Relaxed structures: P42/mnm TiO2(100) on Fm-3m NaI(100)

3 cells of TiO2(100) on 2 of NaI(100), with [010] along [011]; the film is strained by +1.7% and −1.7% in the plane and +0.2% along its normal. The learned potential PET-MAD placed the film on the substrate, for up to three pairs of terminations. DFT then relaxed up to 6 Å on each side of the interface, with the rest of the substrate held and the rest of the film rigid, and the same atoms of each slab alone.

The interface (12 I, 12 Na, 48 O and 24 Ti atoms), relaxed in r2SCAN+rVV10:
96
Lattice="4.512 0 0 0 9.0239 0 0 0 50.4" pbc="T T F"
I 0.006 4.511 7.117
I 0.006 9.023 7.117
Na 2.263 2.256 7.291
Na 2.263 6.768 7.291
Na 0.012 0.005 10.327
Na 0.012 4.517 10.327
I 2.259 2.257 10.393
I 2.259 6.769 10.393
I 0 0 13.55
Na 2.256 2.256 13.55
I 0 4.512 13.55
Na 2.256 6.768 13.55
Na 0 0 16.741
I 2.256 2.256 16.741
Na 0 4.512 16.741
I 2.256 6.768 16.741
Na 2.229 2.256 19.944
Na 2.229 6.763 19.946
I 4.491 9.021 19.885
I 4.485 4.51 20.015
Na 4.476 9.02 23.002
I 2.252 2.16 23.163
I 2.252 6.855 23.172
Na 4.404 4.506 23.283
O 0.184 9.005 25.326
O 0.125 3.062 25.432
O 0.127 5.92 25.429
Ti 0.756 1.514 26.228
Ti 0.757 7.47 26.224
Ti 0.769 4.491 26.419
O 1.927 9.004 27.045
O 1.944 2.97 27.076
O 1.943 6.014 27.075
O 4.114 1.483 27.669
O 4.114 7.5 27.667
O 4.102 4.492 27.777
Ti 3.087 9.002 28.476
Ti 3.063 2.967 28.571
Ti 3.063 6.015 28.568
O 2.247 1.472 29.415
O 2.218 4.492 29.42
O 2.248 7.51 29.415
O 4.492 2.982 29.973
O 4.492 6.001 29.973
O 4.506 9.004 29.963
Ti 0.842 1.479 30.851
Ti 0.842 4.487 30.851
Ti 0.842 7.495 30.851
O 1.721 2.988 31.752
O 1.721 5.996 31.752
O 1.721 9.004 31.752
O 3.976 1.486 32.247
O 3.976 4.493 32.247
O 3.976 7.501 32.247
Ti 3.098 2.984 33.148
Ti 3.098 5.992 33.148
Ti 3.098 9 33.148
O 2.22 1.476 34.051
O 2.22 4.484 34.051
O 2.22 7.492 34.051
O 4.475 2.979 34.546
O 4.475 5.987 34.546
O 4.475 8.995 34.546
Ti 0.842 1.479 35.446
Ti 0.842 4.487 35.446
Ti 0.842 7.495 35.446
O 1.721 2.988 36.347
O 1.721 5.996 36.347
O 1.721 9.004 36.347
O 3.976 1.486 36.842
O 3.976 4.493 36.842
O 3.976 7.501 36.842
Ti 3.098 2.984 37.743
Ti 3.098 5.992 37.743
Ti 3.098 9 37.743
O 2.266 1.484 38.643
O 2.266 4.492 38.643
O 2.266 7.5 38.643
O 0 2.988 39.169
O 0 5.996 39.169
O 0 9.004 39.169
Ti 0.804 1.484 40.052
Ti 0.804 4.492 40.052
Ti 0.804 7.5 40.052
O 1.84 2.987 40.92
O 1.84 5.995 40.92
O 1.84 9.002 40.92
O 4.202 1.486 41.52
O 4.202 4.494 41.52
O 4.202 7.502 41.52
Ti 3.007 2.98 42.31
Ti 3.007 5.988 42.31
Ti 3.007 8.996 42.31
O 2.499 1.481 43.257
O 2.499 4.489 43.257
O 2.499 7.497 43.257

The strained slab of P42/mnm TiO2(100) alone (48 O and 24 Ti atoms), relaxed in r2SCAN+rVV10:
72
Lattice="4.512 0 0 0 9.0239 0 0 0 32" pbc="T T F"
O 0.205 2.987 7.042
O 0.205 5.995 7.042
O 0.205 9.003 7.042
Ti 0.717 1.483 7.985
Ti 0.717 4.491 7.985
Ti 0.717 7.499 7.985
O 1.902 2.989 8.782
O 1.902 5.997 8.782
O 1.902 9.005 8.782
O 4.062 1.484 9.383
O 4.062 4.492 9.383
O 4.062 7.5 9.383
Ti 3.032 2.987 10.243
Ti 3.032 5.995 10.243
Ti 3.032 9.003 10.243
O 2.214 1.484 11.127
O 2.214 4.492 11.127
O 2.214 7.5 11.127
O 4.474 2.988 11.66
O 4.474 5.996 11.66
O 4.474 9.004 11.66
Ti 0.809 1.48 12.553
Ti 0.809 4.488 12.553
Ti 0.809 7.496 12.553
O 1.688 2.988 13.454
O 1.688 5.996 13.454
O 1.688 9.004 13.454
O 3.942 1.486 13.949
O 3.942 4.494 13.949
O 3.942 7.502 13.949
Ti 3.065 2.984 14.85
Ti 3.065 5.992 14.85
Ti 3.065 9 14.85
O 2.187 1.476 15.752
O 2.187 4.484 15.752
O 2.187 7.492 15.752
O 4.442 2.98 16.248
O 4.442 5.988 16.248
O 4.442 8.996 16.248
Ti 0.809 1.48 17.148
Ti 0.809 4.488 17.148
Ti 0.809 7.496 17.148
O 1.688 2.988 18.049
O 1.688 5.996 18.049
O 1.688 9.004 18.049
O 3.942 1.486 18.544
O 3.942 4.494 18.544
O 3.942 7.502 18.544
Ti 3.065 2.984 19.445
Ti 3.065 5.992 19.445
Ti 3.065 9 19.445
O 2.232 1.485 20.345
O 2.232 4.493 20.345
O 2.232 7.501 20.345
O 4.479 2.989 20.871
O 4.479 5.997 20.871
O 4.479 9.005 20.871
Ti 0.771 1.484 21.754
Ti 0.771 4.492 21.754
Ti 0.771 7.5 21.754
O 1.807 2.987 22.622
O 1.807 5.995 22.622
O 1.807 9.003 22.622
O 4.168 1.486 23.222
O 4.168 4.494 23.222
O 4.168 7.502 23.222
Ti 2.974 2.981 24.012
Ti 2.974 5.989 24.012
Ti 2.974 8.997 24.012
O 2.466 1.482 24.959
O 2.466 4.49 24.959
O 2.466 7.498 24.959
